Relaxed crystal structures

PbO (Pmn21), relaxed in rev-vdW-DF2:
{"group": "Pmn2_1", "cell": {"a": 3.536, "b": 6.08, "c": 3.592}, "sites": [["Pb", "2a", 0, 0.2281, 0], ["O", "2a", 0, 0.8608, 0.0746]]}

BaPbO2 (Cc), relaxed in rev-vdW-DF2:
{"group": "Cc", "cell": {"a": 11.836, "b": 5.537, "c": 5.424, "beta": 115.18}, "sites": [["Ba", "4a", 0.25, 0.7532, 0.286], ["Pb", "4a", 0.0029, 0.2435, 0.0413], ["O", "4a", -0.0009, 0.8441, 0.1267], ["O", "4a", 0.2134, 0.2642, 0.2439]]}

BaPbO2 (Fdd2), relaxed in rev-vdW-DF2:
{"group": "Fdd2", "cell": {"a": 7.892, "b": 10.681, "c": 7.554}, "sites": [["Ba", "8a", 0, 0, 0], ["Pb", "8a", 0, 0, 0.4941], ["O", "16b", 0.0422, 0.2511, 0.5366]]}

SrPbO2 (Fdd2), relaxed in rev-vdW-DF2:
{"group": "Fdd2", "cell": {"a": 7.439, "b": 10.43, "c": 7.339}, "sites": [["Sr", "8a", 0, 0, 0], ["Pb", "8a", 0, 0, 0.4901], ["O", "16b", 0.0254, 0.2591, 0.5186]]}

BaPb2O3 (Cm), relaxed in rev-vdW-DF2:
{"group": "Cm", "cell": {"a": 6.562, "b": 11.156, "c": 3.826, "beta": 122.95}, "sites": [["Ba", "2a", 0.038, 0.5, 0], ["Pb", "4b", 0.049, 0.1657, 0.0704], ["O", "4b", 0.9647, 0.3321, 0.4203], ["O", "2a", 0.0541, 0, 0.4804]]}

BaPbO2 (Pmn21), relaxed in rev-vdW-DF2:
{"group": "Pmn2_1", "cell": {"a": 3.799, "b": 7.403, "c": 5.597}, "sites": [["Ba", "2a", 0, 0.1486, 0], ["Pb", "2a", 0, 0.6478, 0.0085], ["O", "2a", 0, 0.1111, 0.4799], ["O", "2a", 0, 0.6098, 0.6166]]}

BaPbO2 (Cc), relaxed in r2SCAN:
{"group": "Cc", "cell": {"a": 11.863, "b": 5.569, "c": 5.43, "beta": 115.23}, "sites": [["Ba", "4a", 0.25, 0.7532, 0.286], ["Pb", "4a", 0.003, 0.2428, 0.0403], ["O", "4a", 0.9992, 0.8541, 0.1351], ["O", "4a", 0.2099, 0.265, 0.2393]]}
